Relaxed structures: Bi(0001) on HfO2(100) (polar orthorhombic hafnia structure)

The metal film is strained to fit the substrate, and the learned potential PET-MAD placed it. DFT then relaxed the substrate's upper half and the film's two nearest planes, with the rest of the film rigid.

The strained film alone (36 Bi atoms), relaxed in r2SCAN+rVV10:
36
Lattice="5.0179 5.0449 0 -10.0359 10.0897 0 0 0 33.6525" pbc="T T F"
Bi -0.034 1.264 17.919
Bi -2.557 8.848 17.939
Bi -3.375 4.618 17.974
Bi 0.77 5.492 17.967
Bi -6.769 7.987 17.988
Bi -5.882 12.153 17.979
Bi -0.952 3.673 19.602
Bi 3.223 4.541 19.569
Bi -4.307 7.071 19.588
Bi -0.153 7.92 19.609
Bi -7.687 10.425 19.624
Bi -3.474 11.235 19.644
Bi 1.325 2.603 22.227
Bi -2.02 5.966 22.227
Bi 2.162 6.807 22.227
Bi -5.365 9.33 22.227
Bi -1.184 10.17 22.227
Bi -4.529 13.534 22.227
Bi -0.347 0.922 23.839
Bi -3.693 4.285 23.839
Bi 0.489 5.126 23.839
Bi -7.038 7.648 23.839
Bi -2.856 8.489 23.839
Bi -6.202 11.852 23.839
Bi -1.184 3.444 26.238
Bi 2.998 4.285 26.238
Bi -4.529 6.807 26.238
Bi -0.347 7.648 26.238
Bi -7.874 10.17 26.238
Bi -3.693 11.011 26.238
Bi 1.325 2.603 27.851
Bi -2.02 5.966 27.851
Bi 2.162 6.807 27.851
Bi -5.365 9.33 27.851
Bi -1.184 10.17 27.851
Bi -4.529 13.534 27.851

The substrate's slab alone (32 Hf and 64 O atoms), relaxed in r2SCAN+rVV10:
96
Lattice="5.0179 5.0449 0 -10.0359 10.0897 0 0 0 33.6525" pbc="T T F"
O 0.029 1.264 5.5
O -4.989 6.309 5.5
O 0.029 6.309 5.5
O -4.989 11.354 5.5
O -2.546 3.974 5.725
O 2.472 3.974 5.725
O -7.564 9.019 5.725
O -2.546 9.019 5.725
Hf 1.205 2.541 6.446
Hf -3.812 7.586 6.446
Hf 1.205 7.586 6.446
Hf -3.812 12.631 6.446
Hf -1.207 5.145 6.627
Hf 3.811 5.145 6.627
Hf -6.225 10.19 6.627
Hf -1.207 10.19 6.627
O -2.273 6.712 7.285
O 2.745 6.712 7.285
O -7.291 11.757 7.285
O -2.273 11.757 7.285
O 0.121 3.818 7.59
O -4.897 8.863 7.59
O 0.121 8.863 7.59
O -4.897 13.908 7.59
O 0.131 1.307 8.073
O -4.887 6.352 8.073
O 0.131 6.352 8.073
O -4.887 11.396 8.073
O -2.229 4.288 8.456
O 2.789 4.288 8.456
O -7.247 9.333 8.456
O -2.229 9.333 8.456
Hf -1.204 2.564 9.026
Hf -6.222 7.609 9.026
Hf -1.204 7.609 9.026
Hf -6.222 12.653 9.026
Hf -3.864 5.08 9.335
Hf 1.154 5.08 9.335
Hf -8.882 10.125 9.335
Hf -3.864 10.125 9.335
O -2.871 6.874 9.875
O 2.147 6.874 9.875
O -7.889 11.919 9.875
O -2.871 11.919 9.875
O -0.204 3.781 10.414
O -5.222 8.826 10.414
O -0.204 8.826 10.414
O -5.222 13.871 10.414
O -0.204 1.259 10.576
O -5.222 6.303 10.576
O -0.204 6.303 10.576
O -5.222 11.348 10.576
O -2.855 4.322 11.085
O 2.162 4.322 11.085
O -7.874 9.367 11.085
O -2.856 9.367 11.085
Hf 1.156 2.553 11.652
Hf -3.862 7.598 11.652
Hf 1.156 7.598 11.652
Hf -3.862 12.642 11.652
Hf -1.206 5.077 11.956
Hf 3.812 5.077 11.956
Hf -6.224 10.121 11.956
Hf -1.206 10.121 11.956
O -2.235 6.793 12.531
O 2.783 6.794 12.531
O -7.253 11.838 12.531
O -2.235 11.838 12.531
O 0.133 3.827 12.91
O -4.885 8.872 12.91
O 0.133 8.872 12.91
O -4.885 13.917 12.91
O 0.118 1.291 13.398
O -4.899 6.336 13.398
O 0.119 6.336 13.398
O -4.899 11.381 13.398
O -2.277 4.177 13.69
O 2.741 4.177 13.69
O -7.295 9.222 13.69
O -2.277 9.222 13.69
Hf -1.208 2.615 14.357
Hf -6.226 7.66 14.357
Hf -1.208 7.66 14.357
Hf -6.226 12.704 14.357
Hf -3.812 5.057 14.536
Hf 1.206 5.057 14.536
Hf -8.83 10.101 14.536
Hf -3.812 10.101 14.536
O -2.543 6.487 15.259
O 2.475 6.487 15.259
O -7.561 11.532 15.259
O -2.543 11.532 15.259
O 0.027 3.782 15.482
O -4.991 8.827 15.482
O 0.027 8.827 15.482
O -4.991 13.872 15.482

The strained film alone (36 Bi atoms), relaxed in r2SCAN+rVV10:
36
Lattice="5.0179 5.0449 0 -10.0359 10.0897 0 0 0 33.6525" pbc="T T F"
Bi 1.128 2.457 17.283
Bi -2.217 5.82 17.283
Bi 1.964 6.661 17.283
Bi -5.562 9.183 17.283
Bi -1.381 10.024 17.283
Bi -4.726 13.387 17.283
Bi -0.631 0.685 18.931
Bi -3.976 4.048 18.931
Bi 0.206 4.889 18.931
Bi -7.321 7.412 18.931
Bi -3.14 8.252 18.931
Bi -6.485 11.616 18.931
Bi -1.768 2.854 21.598
Bi 2.413 3.694 21.598
Bi -5.113 6.217 21.598
Bi -0.932 7.058 21.598
Bi -8.459 9.58 21.598
Bi -4.277 10.421 21.598
Bi 0.741 2.013 23.21
Bi -2.604 5.376 23.21
Bi 1.577 6.217 23.21
Bi -5.95 8.739 23.21
Bi -1.768 9.58 23.21
Bi -5.113 12.943 23.21
Bi -0.095 4.535 25.609
Bi 4.086 5.376 25.609
Bi -3.441 7.898 25.609
Bi 0.741 8.739 25.609
Bi -6.786 11.262 25.609
Bi -2.604 12.102 25.609
Bi -1.768 2.854 27.222
Bi 2.413 3.694 27.222
Bi -5.113 6.217 27.222
Bi -0.932 7.058 27.222
Bi -8.459 9.58 27.222
Bi -4.277 10.421 27.222
